Relaxed structures from a DFT study of the asymmetric 35° grain boundary (4 -7 7)/(-8 -3 3) in D022 Al3Ti

They can include metastable forms and reference structures, such as a clean host or a free molecule. Learned potentials proposed many of the starting structures, and made any amorphous part.

A form of the boundary (210 Al and 70 Ti atoms), relaxed in r2SCAN:
280
Lattice="9.3769 0 -0.0054 1.56 15.0996 0.0033 -0.9464 3.1049 31.6489" pbc="T T T"
Ti 5.468 7.55 0
Al 7.416 9.648 0.104
Al 9.389 11.758 0.234
Ti 2.344 0.847 0.45
Al 1.965 13.866 0.37
Al 4.29 2.935 0.529
Al 6.254 5.048 0.649
Al 8.208 7.144 0.767
Ti 10.151 9.25 0.884
Al 2.734 11.351 1.004
Al 5.078 0.444 1.216
Al 4.696 13.462 1.157
Ti 7.021 2.531 1.284
Al 8.988 4.64 1.425
Al 1.573 6.751 1.553
Al 3.508 8.837 1.66
Ti 5.465 10.939 1.763
Al 7.426 13.037 1.868
Al 9.381 15.139 1.993
Al 0.374 2.122 2.06
Ti 2.341 4.234 2.19
Al 4.303 6.352 2.346
Al 6.261 8.439 2.451
Al 8.198 10.539 2.533
Ti 10.183 12.643 2.683
Al 2.734 14.756 2.84
Al 3.106 1.732 2.889
Al 5.061 3.815 2.912
Ti 7.042 5.929 3.077
Al 9.008 8.059 3.172
Al 1.583 10.133 3.309
Al 3.516 12.249 3.427
Al 5.836 1.33 3.634
Al 7.794 3.415 3.686
Ti 5.479 14.376 3.673
Al 0.422 5.524 3.877
Ti 2.346 7.635 4.037
Al 4.31 9.747 4.055
Al 6.242 11.831 4.164
Al 8.22 13.934 4.228
Ti 8.577 0.96 4.454
Al 1.125 3.007 4.465
Al 3.115 5.112 4.6
Al 5.204 7.157 4.847
Ti 6.973 9.341 4.935
Al 8.967 11.425 4.937
Al 1.684 13.571 5.247
Ti 3.823 2.636 5.307
Al 5.856 4.636 5.298
Al 1.896 0.624 5.367
Al 8.051 6.887 5.389
Al 9.823 8.975 5.627
Ti 2.301 10.993 5.742
Al 4.361 13.189 5.848
Al 6.579 2.187 5.985
Ti 8.473 4.27 6.078
Al 3.57 8.605 6.279
Al 1.23 6.403 6.536
Ti 7.114 12.776 6.454
Al 9.042 14.83 6.528
Al 6.125 15.36 6.56
Al 5.044 10.788 6.698
Al 1.714 3.871 6.867
Ti 4.028 5.562 7.043
Al -0.056 1.853 7.187
Al 7.635 10.304 7.341
Al 9.583 12.242 7.407
Al 6.814 6.013 7.463
Al 8.722 8.004 7.903
Al 3.808 2.743 7.979
Ti 2.752 12.453 7.971
Ti 5.73 8.356 8.203
Al 6.32 3.645 8.295
Al 2.983 7.56 8.434
Al 5.342 13.2 8.379
Al 1.638 9.973 8.575
Ti 8.983 4.48 8.744
Al 7.895 14.115 8.672
Al 1.396 14.758 8.831
Ti 4.164 15.582 9.068
Al 2.275 5.194 9.158
Al 4.527 10.758 9.332
Al 5.003 6.061 9.496
Al 5.358 1.303 9.614
Ti 7.341 11.7 9.601
Al 8.123 2.043 9.762
Al 7.672 6.843 9.904
Al 1.498 2.843 10.042
Al 10.057 12.462 10.005
Ti 1.034 7.643 10.116
Al 3.402 13.313 10.349
Ti 4.264 3.685 10.487
Al 3.855 8.533 10.562
Al 6.586 9.314 10.671
Al 6.111 14.085 10.732
Al 6.955 4.478 10.844
Al 9.283 10.08 10.953
Ti 8.871 14.887 11.012
Al 0.31 5.303 11.178
Ti 2.617 10.921 11.34
Al 2.238 15.684 11.269
Al 3.047 6.155 11.531
Al 3.388 1.386 11.606
Al 5.36 11.72 11.713
Ti 5.782 6.978 11.884
Al 6.158 2.195 11.98
Al 8.107 12.53 12.066
Al 8.518 7.8 12.203
Ti 8.9 2.988 12.256
Al 1.465 13.352 12.419
Al 1.84 8.607 12.512
Al 2.249 3.788 12.572
Ti 4.19 14.149 12.763
Al 4.987 4.61 12.946
Al 4.616 9.41 12.886
Al 6.93 14.972 13.094
Ti 7.325 10.201 13.156
Al 7.735 5.431 13.274
Al 9.672 15.773 13.405
Al 0.668 10.991 13.461
Ti 1.088 6.237 13.594
Al 1.468 1.468 13.713
Al 3.408 11.802 13.827
Al 3.816 7.051 13.947
Ti 4.197 2.278 14.058
Al 6.151 12.612 14.165
Al 6.565 7.86 14.287
Al 6.942 3.092 14.39
Ti 8.886 13.426 14.505
Al 9.287 8.669 14.617
Al 0.304 3.893 14.703
Al 2.246 14.232 14.842
Ti 2.637 9.471 14.939
Al 3.036 4.7 15.033
Al 4.985 15.039 15.172
Al 5.376 10.283 15.289
Ti 5.775 5.516 15.376
Al 7.719 15.854 15.509
Al 8.108 11.086 15.603
Al 8.516 6.324 15.72
Ti 8.895 1.557 15.818
Al 1.456 11.889 15.927
Al 1.864 7.128 16.044
Al 2.253 2.36 16.138
Ti 4.198 12.697 16.271
Al 4.596 7.93 16.359
Al 4.987 3.174 16.475
Al 6.936 13.514 16.615
Ti 7.335 8.743 16.708
Al 7.726 3.982 16.806
Al 9.669 14.321 16.945
Al 0.685 9.544 17.03
Ti 1.086 4.787 17.143
Al 3.03 15.121 17.258
Al 3.407 10.354 17.36
Al 3.821 5.601 17.482
Ti 5.775 15.935 17.59
Al 6.156 11.163 17.7
Al 6.564 6.411 17.82
Al 8.504 16.746 17.934
Ti 8.884 11.977 18.053
Al 0.301 2.441 18.243
Al 9.304 7.222 18.186
Al 2.237 12.782 18.373
Ti 2.648 8.013 18.492
Al 3.042 3.241 18.554
Al 4.986 13.603 18.701
Al 5.356 8.804 18.762
Ti 5.782 4.065 18.885
Al 8.132 9.606 19.136
Al 7.724 14.426 19.076
Al 8.507 4.861 19.229
Al 1.454 10.413 19.445
Ti 1.072 15.225 19.391
Al 1.865 5.683 19.581
Al 3.814 16.018 19.667
Ti 4.19 11.235 19.764
Al 4.612 6.493 19.934
Al 6.584 16.827 20.041
Al 6.925 12.058 20.116
Ti 7.355 7.292 20.308
Al 7.735 2.53 20.378
Al 9.662 12.91 20.469
Ti 1.101 3.326 20.635
Al 0.689 8.134 20.695
Al 3.017 13.735 20.804
Al 3.861 4.128 20.916
Al 3.386 8.9 20.976
Al 6.117 9.68 21.086
Ti 5.708 14.528 21.16
Al 6.57 4.901 21.299
Ti 8.938 10.57 21.531
Al -0.085 5.751 21.642
Al 8.474 15.371 21.605
Al 2.3 11.37 21.743
Al 1.849 16.171 21.886
Ti 2.631 6.513 22.047
Al 4.614 16.911 22.033
Al 4.969 12.152 22.152
Al 5.445 7.455 22.315
Al 7.697 13.019 22.489
Ti 5.809 2.631 22.579
Al 8.577 3.455 22.816
Ti 0.989 13.734 22.903
Al 2.077 4.098 22.975
Al 8.334 8.24 23.073
Al 6.989 10.653 23.214
Al 4.631 5.014 23.268
Ti 4.242 9.857 23.445
Al 3.652 14.568 23.352
Ti 7.22 5.76 23.677
Al 1.25 10.209 23.744
Al 6.164 15.47 23.668
Al 0.39 5.971 24.241
Al 3.158 12.201 24.184
Al 2.337 7.909 24.306
Al 10.029 16.36 24.461
Ti 5.944 12.651 24.605
Al 8.258 14.342 24.781
Al 4.928 7.425 24.949
Al 3.847 2.853 25.088
Al 0.93 3.383 25.119
Al 8.743 11.81 25.112
Ti 2.858 5.437 25.194
Al 6.402 9.608 25.369
Ti 1.499 13.943 25.569
Al 3.393 16.026 25.663
Al 5.612 5.024 25.8
Ti 7.671 7.22 25.905
Al 0.15 9.238 26.021
Al 1.922 11.326 26.259
Al 4.116 13.577 26.349
Ti 6.149 15.577 26.341
Al 8.077 17.589 26.28
Al 8.288 4.642 26.401
Al 1.005 6.789 26.711
Ti 2.999 8.872 26.712
Al 4.768 11.056 26.801
Al 6.857 13.101 27.047
Al 8.848 15.206 27.182
Ti 1.396 17.253 27.194
Al 1.752 4.279 27.419
Al 3.73 6.382 27.484
Al 5.662 8.466 27.592
Ti 7.627 10.578 27.611
Al 9.551 12.689 27.77
Ti 4.493 3.838 27.975
Al 2.178 14.799 27.961
Al 4.136 16.884 28.013
Al 6.457 5.964 28.221
Al 8.389 8.081 28.339
Al 0.964 10.154 28.475
Ti 2.931 12.284 28.57
Al 4.911 14.398 28.735
Al 7.238 3.457 28.807
Al 6.867 16.481 28.759
Ti -0.211 5.57 28.965
Al 1.774 7.674 29.115
Al 3.712 9.774 29.196
Al 5.669 11.862 29.301
Ti 7.632 13.98 29.457
Al 9.598 16.091 29.588
Al 0.592 3.075 29.655
Al 2.546 5.176 29.779
Ti 4.507 7.274 29.884
Al 6.464 9.376 29.988
Al 8.399 11.462 30.095
Al 0.984 13.573 30.222
Ti 2.951 15.682 30.364
Al 4.894 17.769 30.432
Al 5.277 4.752 30.49
Al 7.238 6.862 30.643
Ti -0.178 8.963 30.764
Al 1.764 11.069 30.881
Al 3.719 13.166 30.999
Al 5.682 15.279 31.118
Ti 7.628 17.367 31.198
Al 8.007 4.348 31.277
Al 0.584 6.456 31.413
Al 2.556 8.565 31.543
